Relaxed structures: C49-TiSi2 on AlGaAs2(001)

The contact is strained to fit the semiconductor's face, in one or more orientations, and the learned potential PET-MAD chose the terminations. DFT then relaxed each cell, with the semiconductor's middle held.

A periodic cell with two interfaces (Al16As38Ga16Si50Ti30), relaxed in r2SCAN:
150
Lattice="8.0294 0 0 0 8.0294 0 2.4036 -0.827 42.9735" pbc="T T T"
As 2.007 0 0
As 6.022 0 0
As 2.007 4.015 0
As 6.022 4.015 0
Al 2.007 2.007 1.411
Al 6.022 2.007 1.411
Al 2.007 6.022 1.411
Al 6.022 6.022 1.411
As 4.015 2.007 2.822
As 8.029 2.007 2.822
As 4.015 6.022 2.822
As 8.029 6.022 2.822
Ga 4.015 0 4.245
Ga 8.029 0 4.245
Ga 4.015 4.015 4.245
Ga 8.029 4.015 4.245
As 6.022 4.011 5.61
As 2.007 -0.002 5.672
As 6.022 -0.003 5.696
As 2.007 4.012 5.699
Al 2.107 1.985 7.118
Al 6.104 2.063 7.062
Al 1.906 6.038 7.117
Al 5.94 5.958 7.062
As 8.108 1.833 8.492
As 4.146 2.194 8.523
As 7.898 5.822 8.521
As 3.934 6.184 8.49
Ga 7.321 -0.167 9.797
Ga 4.722 0.151 9.797
Ga 8.086 3.763 9.974
Ga 3.954 4.253 9.97
As 2.007 3.999 11.61
As 3.618 0.72 11.904
As 6.862 2.516 11.914
As 5.182 5.477 11.91
As 8.425 7.275 11.904
Ti 6.021 -0.018 12.739
Ti 1.226 1.585 12.791
Ti 4.453 3.163 12.821
Ti 7.592 4.83 12.819
Ti 2.79 6.409 12.79
Si 2.007 -0.018 14.764
Si 7.635 0.789 14.758
Si 5.227 1.577 14.757
Si 2.805 2.39 14.772
Si 8.438 3.205 14.756
Si 6.022 3.996 14.787
Si 3.606 4.787 14.756
Si 1.21 5.602 14.771
Si 6.818 6.415 14.756
Si 4.41 7.203 14.758
Ti 3.617 0.781 16.776
Ti 6.827 2.382 16.774
Ti 2.007 3.996 16.784
Ti 5.217 5.61 16.774
Ti 8.427 7.21 16.776
Si 6.022 -0.019 17.335
Si 1.206 1.585 17.328
Si 4.418 3.194 17.328
Si 7.626 4.797 17.329
Si 2.809 6.406 17.328
Si 2.008 -0.019 18.915
Si 5.219 1.588 18.917
Si 8.431 3.19 18.913
Si 3.613 4.801 18.913
Si 6.826 6.403 18.917
Ti 7.627 0.785 19.503
Ti 2.81 2.39 19.503
Ti 6.022 3.995 19.5
Ti 1.205 5.601 19.502
Ti 4.418 7.206 19.503
Si 6.022 -0.019 21.491
Si 3.614 0.783 21.477
Si 1.205 1.586 21.49
Si 6.825 2.389 21.477
Si 4.416 3.192 21.489
Si 2.008 3.995 21.478
Si 7.628 4.798 21.489
Si 5.219 5.601 21.477
Si 2.81 6.403 21.49
Si 8.431 7.206 21.476
Ti 2.008 -0.021 23.464
Ti 5.221 1.586 23.466
Ti 8.431 3.192 23.466
Ti 3.612 4.798 23.466
Ti 6.825 6.404 23.464
Si 7.628 0.785 24.05
Si 2.81 2.386 24.056
Si 6.023 3.997 24.057
Si 9.234 5.598 24.05
Si 4.416 7.206 24.055
Si 3.615 0.781 25.641
Si 6.827 2.39 25.64
Si 2.006 3.993 25.64
Si 5.218 5.602 25.641
Si 8.431 7.206 25.629
Ti 6.029 -0.02 26.193
Ti 9.232 1.58 26.193
Ti 4.416 3.191 26.183
Ti 7.631 4.802 26.193
Ti 2.803 6.403 26.193
Si 1.997 -0.029 28.2
Si 7.624 0.787 28.215
Si 5.208 1.59 28.207
Si 2.813 2.394 28.202
Si 8.431 3.191 28.188
Si 6.02 3.989 28.202
Si 3.625 4.793 28.207
Si 9.238 5.596 28.216
Si 6.836 6.412 28.199
Si 4.417 7.206 28.185
Ti 3.573 0.739 30.136
Ti 5.262 5.644 30.136
Ti 6.832 2.397 30.169
Ti 2.002 3.985 30.169
Ti 8.431 7.206 30.244
As 9.175 1.607 31.043
As 7.688 4.776 31.043
As 5.891 -0.009 31.114
As 2.943 6.39 31.114
As 4.416 3.19 31.387
Al 4.673 1.265 32.998
Al 4.154 5.115 32.997
Al 8.564 0.534 33.133
Al 8.291 5.846 33.136
As 2.588 1.058 34.414
As 6.237 5.32 34.416
As 6.586 1.262 34.482
As 2.24 5.116 34.482
Ga 2.385 3.085 35.853
Ga 6.439 3.292 35.854
Ga 2.464 7.138 35.898
Ga 6.361 7.27 35.899
As 4.411 3.188 37.27
As 8.427 3.188 37.301
As 8.427 7.203 37.272
As 4.412 7.203 37.354
Al 4.411 1.18 38.718
Al 8.426 1.18 38.718
Al 4.411 5.195 38.718
Al 8.426 5.195 38.718
As 2.404 1.18 40.129
As 6.418 1.18 40.129
As 2.404 5.195 40.129
As 6.418 5.195 40.129
Ga 2.404 3.188 41.551
Ga 6.418 3.188 41.551
Ga 2.404 7.202 41.551
Ga 6.418 7.202 41.551
